Relaxed point defects in Nd2PdSb4 (P-4m2)

Each is one defect in a periodic cell, named by the atoms that it adds and removes. Nearby atoms may have rearranged, and its site needn't be the most stable one. Unless it was free, the lattice is the bulk crystal's, which may come from another functional.

One Pd vacancy (Nd16Pd7Sb32), relaxed in r2SCAN+rVV10:
55
Lattice="-8.84 -8.84 0 0 8.84 9.7303 -17.68 17.68 19.4607" pbc="T T T"
Pd -4.42 -4.42 0
Sb -6.637 -4.448 1.362
Nd -4.43 -2.208 2.307
Nd -8.84 -6.619 2.401
Sb -8.84 -4.377 4.883
Sb -11.022 -2.226 4.855
Sb -6.658 -2.226 4.855
Sb -4.42 4.42 4.865
Nd -11.061 0 7.329
Nd -6.632 4.43 7.424
Sb -4.392 6.637 8.369
Sb -8.84 1.895 8.737
Pd -8.84 4.311 9.672
Pd -13.26 4.42 9.73
Pd -8.84 8.84 9.73
Pd -4.311 8.84 9.788
Sb -1.895 8.84 10.724
Sb -15.477 4.448 11.092
Sb -11.043 4.392 11.092
Sb -11.081 8.84 11.069
Sb -6.599 8.84 11.069
Nd -17.68 2.224 12.009
Nd -13.27 2.208 12.037
Nd -13.25 6.632 12.037
Nd -8.84 6.616 12.009
Sb -8.84 8.84 14.549
Sb -15.454 6.658 14.606
Sb -17.68 8.84 14.642
Sb -13.303 8.84 14.578
Sb -15.454 11.022 14.606
Sb -11.022 11.066 14.585
Sb -6.658 11.066 14.585
Sb -8.84 13.217 14.613
Sb -13.26 13.26 14.596
Nd -19.904 8.84 17.182
Nd -15.456 8.84 17.182
Nd -15.472 13.25 17.154
Nd -11.048 13.27 17.154
Sb -13.232 11.043 18.099
Sb -17.68 11.081 18.122
Sb -8.84 15.439 18.122
Sb -13.288 15.477 18.099
Sb -17.68 15.785 18.467
Pd -17.68 13.369 19.403
Pd -13.369 17.68 19.519
Sb -15.785 17.68 20.455
Sb -19.883 13.288 20.822
Nd -22.09 11.048 21.768
Nd -17.68 15.459 21.862
Sb -19.906 15.498 24.336
Sb -22.057 17.68 24.308
Sb -19.906 19.862 24.336
Nd -24.299 17.68 26.79
Nd -19.888 22.09 26.884
Sb -22.128 19.883 27.829

One Nd vacancy (Nd15Pd8Sb32), relaxed in r2SCAN+rVV10:
55
Lattice="-8.84 -8.84 0 0 8.84 9.7303 -17.68 17.68 19.4607" pbc="T T T"
Pd -4.58 -4.434 0.094
Sb -2.097 0.241 1.381
Nd -4.392 -2.171 2.324
Sb -2.195 2.214 4.795
Sb -11.081 -2.247 4.889
Sb -4.43 0.024 4.883
Nd -6.606 4.369 7.322
Nd -11.076 -0.025 7.416
Sb -8.84 2.303 8.305
Sb -4.459 6.629 8.427
Sb -8.84 6.215 8.861
Pd -8.84 0.001 9.625
Pd -8.84 8.702 9.66
Pd -13.1 4.406 9.824
Pd -4.352 8.861 9.785
Sb -10.634 4.458 10.675
Sb -7.046 4.458 10.675
Pd -8.84 2.453 10.946
Sb -15.435 4.482 11.062
Sb -11.051 8.817 11.101
Sb -6.629 8.817 11.101
Nd -17.68 2.201 11.998
Nd -13.31 2.249 12.05
Nd -13.288 6.669 12.054
Nd -8.84 6.669 12.197
Sb -17.68 4.462 14.539
Sb -13.239 4.461 14.586
Sb -19.855 6.631 14.607
Sb -15.505 6.631 14.607
Sb -13.25 8.864 14.613
Sb -8.84 8.913 14.622
Sb -11.036 11.024 14.573
Sb -6.644 11.024 14.573
Nd -19.881 8.865 17.142
Nd -15.479 8.865 17.142
Nd -11.074 13.209 17.053
Nd -15.45 13.226 17.173
Sb -17.68 11.012 18.113
Sb -13.254 11.051 18.103
Sb -13.221 15.469 18.158
Pd -17.68 13.254 19.466
Pd -13.328 17.701 19.515
Sb -19.925 13.323 20.792
Sb -15.583 17.921 20.842
Nd -17.68 15.547 21.738
Nd -22.05 11.089 21.78
Sb -22.121 13.301 24.316
Sb -24.279 15.433 24.35
Sb -17.68 17.716 24.301
Sb -15.485 19.894 24.256
Sb -17.68 22.073 24.359
Nd -24.284 17.655 26.877
Nd -19.91 22.066 26.903
Sb -22.106 19.891 27.833
Sb -17.68 24.29 27.796

One Sb vacancy (Nd16Pd8Sb31), relaxed in r2SCAN+rVV10:
55
Lattice="-8.84 -8.84 0 0 8.84 9.7303 -17.68 17.68 19.4607" pbc="T T T"
Sb -6.63 -4.488 1.418
Sb -2.219 -0.007 1.353
Nd -8.914 -6.63 2.34
Nd -4.414 -2.206 2.325
Sb -6.63 -2.216 4.843
Sb -11.05 -2.21 4.865
Sb -8.832 0.008 4.865
Sb -4.428 0.008 4.865
Sb -6.63 2.21 4.865
Sb -4.428 4.412 4.865
Nd -11.046 -0.006 7.405
Nd -6.63 4.418 7.411
Sb -8.831 2.21 8.392
Sb -4.413 6.621 8.377
Pd -13.263 0.017 9.707
Pd -8.823 4.417 9.754
Sb -15.47 4.411 11.069
Sb -11.059 4.427 11.084
Sb -11.041 8.833 11.084
Sb -6.63 8.849 11.069
Nd -17.678 2.21 12.05
Nd -13.263 2.21 12.05
Nd -13.254 6.626 12.055
Nd -8.846 6.634 12.055
Sb -19.89 6.63 14.596
Sb -15.47 6.636 14.573
Sb -17.667 8.853 14.596
Sb -13.273 8.853 14.596
Sb -11.056 11.05 14.618
Sb -13.273 13.247 14.596
Sb -8.832 13.252 14.596
Nd -19.894 8.834 17.136
Nd -15.47 8.766 17.12
Nd -15.47 13.334 17.12
Nd -11.046 13.266 17.136
Sb -17.612 11.05 18.042
Sb -13.328 11.05 18.042
Sb -13.253 15.479 18.107
Sb -8.847 15.461 18.107
Pd -17.677 8.857 19.437
Pd -17.677 13.243 19.437
Pd -13.263 13.243 19.437
Pd -22.117 13.257 19.484
Pd -17.663 17.683 19.484
Pd -13.277 17.683 19.484
Sb -19.881 13.267 20.814
Sb -15.47 17.748 20.879
Nd -22.026 11.05 21.801
Nd -17.686 15.466 21.786
Sb -19.884 19.89 24.348
Sb -17.667 22.087 24.326
Nd -24.31 17.683 26.871
Nd -19.894 22.106 26.866
Sb -17.687 24.319 27.838
Sb -22.109 19.89 27.852
